Relaxed structures from a DFT study of a free-standing (101) film of 6 cation layers cut from rutile (P42/mnm) TiO2; 2×1 cell, with 5 HF taken up on each face per 50 Å² cell

They can include metastable forms, forms that only their symmetry keeps from distorting, and reference structures, such as a clean host or a free molecule. Many lattices were held, and may come from another functional. Learned potentials proposed many of the starting structures, and made any amorphous part.

A film (10 F, 10 H, 48 O and 24 Ti atoms), relaxed in r2SCAN+rVV10:
92
Lattice="9.1678 0 0 0 5.4515 0 0 0 32.7" pbc="T T F"
O 3.931 4.664 6.996
H 3.928 3.712 7.154
H 3.072 4.965 7.328
H 5.134 5.116 7.894
H 5.918 1.023 8.143
O 5.951 0.07 8.348
F 0.993 2.653 8.546
F 5.339 2.665 8.481
F 1.456 5.385 8.502
H 8.839 0.517 8.723
O 8.252 0.962 9.363
F 3.593 1.055 9.529
O 7.814 3.73 9.478
F 3.254 3.791 9.565
Ti 9.142 2.585 9.991
Ti 6.9 5.109 10.118
Ti 4.699 2.499 10.203
Ti 2.137 5.251 10.194
O 1.367 1.353 10.928
O 5.988 1.396 10.877
O 0.902 4.09 10.913
O 5.466 4.099 10.889
O 7.747 5.283 11.848
O 3.686 2.58 11.88
O 8.279 2.553 11.879
O 3.171 5.314 11.882
Ti 2.292 1.423 12.607
Ti 6.933 1.394 12.613
Ti 9.131 4.05 12.676
Ti 4.525 4.155 12.659
O 0.876 0.227 13.383
O 5.469 0.233 13.378
O 1.383 2.96 13.389
O 5.971 2.958 13.372
O 3.175 1.447 14.362
O 7.755 1.45 14.352
O 3.676 4.175 14.355
O 8.253 4.177 14.353
Ti 0.011 0.302 15.058
Ti 4.607 0.298 15.106
Ti 2.299 2.969 15.142
Ti 6.791 3.015 15.091
O 0.879 1.829 15.864
O 5.464 1.833 15.862
O 1.38 4.553 15.862
O 5.964 4.558 15.868
O 3.671 0.32 16.835
O 8.255 0.316 16.837
O 3.171 3.047 16.837
O 7.755 3.043 16.831
Ti 4.539 1.847 17.64
Ti 9.111 1.851 17.593
Ti 2.251 4.632 17.557
Ti 6.927 4.585 17.609
O 1.376 0.702 18.337
O 5.963 0.699 18.346
O 0.875 3.425 18.343
O 5.466 3.423 18.346
O 3.675 1.923 19.316
O 8.25 1.916 19.321
O 3.168 4.641 19.309
O 7.748 4.643 19.327
Ti 0.026 3.445 20.04
Ti 4.587 3.55 20.022
Ti 2.259 0.726 20.092
Ti 6.784 0.755 20.085
O 1.38 2.287 20.817
O 0.865 5.021 20.819
O 5.44 5.048 20.82
O 5.972 2.318 20.851
O 3.184 0.797 21.771
O 7.731 0.755 21.822
O 3.649 3.511 21.786
O 8.252 3.503 21.81
Ti 2.413 2.351 22.505
Ti 9.02 5.103 22.496
Ti 6.818 2.492 22.581
Ti 4.577 5.016 22.708
F 1.297 3.81 23.134
F 0.958 1.095 23.17
O 5.904 3.871 23.221
O 5.467 1.188 23.337
H 4.88 1.632 23.977
F 3.094 2.216 24.197
F 3.558 4.948 24.153
F 8.38 4.938 24.218
O 7.768 2.081 24.351
H 7.803 1.128 24.555
H 8.583 2.488 24.806
H 1.476 2.641 25.373
H 0.62 3.894 25.544
O 0.618 2.943 25.704

A film (10 F, 10 H, 48 O and 24 Ti atoms), relaxed in r2SCAN+rVV10:
92
Lattice="9.1678 0 0 0 5.4515 0 0 0 32.8" pbc="T T F"
O 3.93 0.685 6.986
H 3.977 1.645 7.062
H 3.068 0.458 7.364
H 5.142 0.23 7.99
H 5.791 4.259 8.17
O 5.905 5.193 8.431
F 5.363 2.626 8.565
F 1.481 5.422 8.599
F 1.024 2.661 8.657
H 8.846 0.535 8.798
O 8.259 0.977 9.439
F 3.32 3.831 9.624
O 7.844 3.757 9.579
F 3.613 1.072 9.673
Ti 9.153 2.594 10.089
Ti 6.935 5.15 10.23
Ti 4.742 2.505 10.296
Ti 2.165 5.234 10.283
O 1.381 1.34 11.028
O 6.018 1.378 10.96
O 0.937 4.08 11.011
O 5.512 4.081 11.017
O 7.78 5.287 11.95
O 3.706 2.581 11.968
O 8.298 2.557 11.974
O 3.195 5.308 11.983
Ti 2.308 1.422 12.685
Ti 6.959 1.397 12.738
Ti 4.55 4.153 12.745
Ti 9.155 4.047 12.783
O 0.904 0.221 13.485
O 5.496 0.228 13.476
O 5.994 2.946 13.479
O 1.408 2.954 13.489
O 3.204 1.443 14.458
O 7.785 1.445 14.451
O 3.705 4.171 14.46
O 8.28 4.173 14.454
Ti 0.052 0.296 15.163
Ti 4.624 0.294 15.201
Ti 2.337 2.962 15.235
Ti 6.813 3.018 15.202
O 0.908 1.826 15.965
O 5.492 1.827 15.965
O 1.408 4.549 15.964
O 5.992 4.555 15.969
O 3.699 0.316 16.935
O 8.283 0.314 16.938
O 3.199 3.043 16.937
O 7.783 3.04 16.933
Ti 4.569 1.842 17.74
Ti 9.141 1.849 17.693
Ti 2.28 4.625 17.658
Ti 6.956 4.587 17.713
O 1.405 0.699 18.438
O 5.992 0.696 18.449
O 0.903 3.422 18.445
O 5.494 3.42 18.447
O 3.704 1.92 19.418
O 8.279 1.914 19.423
O 3.197 4.638 19.411
O 7.777 4.641 19.429
Ti 0.055 3.442 20.142
Ti 4.616 3.547 20.123
Ti 2.288 0.725 20.192
Ti 6.814 0.754 20.19
O 1.409 2.285 20.918
O 0.894 5.019 20.921
O 5.469 5.045 20.922
O 6.001 2.316 20.953
O 3.213 0.795 21.872
O 7.759 0.752 21.925
O 3.678 3.508 21.888
O 8.281 3.5 21.912
Ti 2.444 2.348 22.607
Ti 9.05 5.099 22.599
Ti 6.847 2.491 22.685
Ti 4.605 5.014 22.808
F 1.325 3.806 23.236
F 0.988 1.092 23.271
O 5.933 3.869 23.325
O 5.496 1.186 23.439
H 4.909 1.629 24.079
F 3.124 2.214 24.299
F 3.585 4.947 24.252
F 8.41 4.937 24.322
O 7.799 2.079 24.454
H 7.836 1.126 24.658
H 8.612 2.488 24.91
H 1.508 2.64 25.48
H 0.653 3.892 25.659
O 0.649 2.94 25.814

A film (10 F, 10 H, 48 O and 24 Ti atoms), relaxed in r2SCAN+rVV10:
92
Lattice="9.1678 0 0 0 5.4515 0 0 0 32.9" pbc="T T F"
H 8.007 4.992 7.02
O 8.553 0.328 7.122
H 0.283 0.002 7.297
H 5.548 4.307 8.357
H 5.074 0.35 8.49
H 8.282 0.812 8.524
O 5.854 5.226 8.522
F 1.516 5.372 8.636
F 0.951 2.643 8.667
F 5.384 2.653 8.674
O 8.133 1.045 9.521
O 7.856 3.791 9.616
F 3.639 1.041 9.664
F 3.31 3.812 9.705
Ti 9.125 2.568 10.128
Ti 2.138 5.234 10.314
Ti 4.72 2.503 10.39
Ti 6.979 5.145 10.365
O 1.373 1.346 11.067
O 5.955 1.356 11.084
O 0.93 4.079 11.069
O 5.509 4.07 11.095
O 3.678 2.594 12.043
O 8.272 2.568 12.034
O 3.194 5.324 12.034
O 7.795 5.306 12.033
Ti 2.295 1.415 12.745
Ti 6.921 1.441 12.817
Ti 0 4.037 12.839
Ti 4.528 4.177 12.809
O 0.901 0.222 13.549
O 5.49 0.224 13.558
O 5.979 2.95 13.558
O 1.395 2.95 13.557
O 3.194 1.444 14.519
O 7.777 1.45 14.525
O 3.688 4.175 14.526
O 8.273 4.174 14.517
Ti 0.031 0.294 15.221
Ti 4.616 0.293 15.276
Ti 2.331 2.955 15.305
Ti 6.816 3.023 15.288
O 0.901 1.824 16.033
O 5.483 1.828 16.037
O 1.397 4.548 16.032
O 5.981 4.556 16.043
O 3.688 0.319 17.007
O 8.274 0.314 17.006
O 3.191 3.045 17.005
O 7.776 3.043 17.004
Ti 2.265 4.627 17.719
Ti 4.562 1.845 17.81
Ti 9.139 1.843 17.759
Ti 6.948 4.593 17.792
O 1.395 0.7 18.508
O 5.983 0.698 18.52
O 0.896 3.423 18.514
O 5.487 3.422 18.518
O 3.695 1.922 19.487
O 8.271 1.915 19.492
O 3.189 4.64 19.48
O 7.769 4.643 19.501
Ti 0.05 3.441 20.21
Ti 4.605 3.553 20.192
Ti 2.284 0.724 20.262
Ti 6.808 0.762 20.265
O 1.401 2.286 20.988
O 5.994 2.318 21.025
O 0.887 5.02 20.991
O 5.461 5.048 20.993
O 3.206 0.796 21.942
O 7.752 0.754 21.995
O 3.671 3.51 21.958
O 8.273 3.502 21.982
Ti 2.435 2.349 22.676
Ti 9.044 5.1 22.666
Ti 6.84 2.493 22.756
Ti 4.599 5.015 22.879
F 0.98 1.094 23.341
F 1.319 3.809 23.306
O 5.926 3.871 23.397
O 5.488 1.188 23.509
H 4.901 1.631 24.149
F 3.578 4.949 24.323
F 3.117 2.217 24.368
F 8.404 4.939 24.39
O 7.792 2.08 24.524
H 7.831 1.126 24.726
H 8.607 2.489 24.979
H 1.5 2.646 25.546
H 0.641 3.895 25.726
O 0.641 2.943 25.88
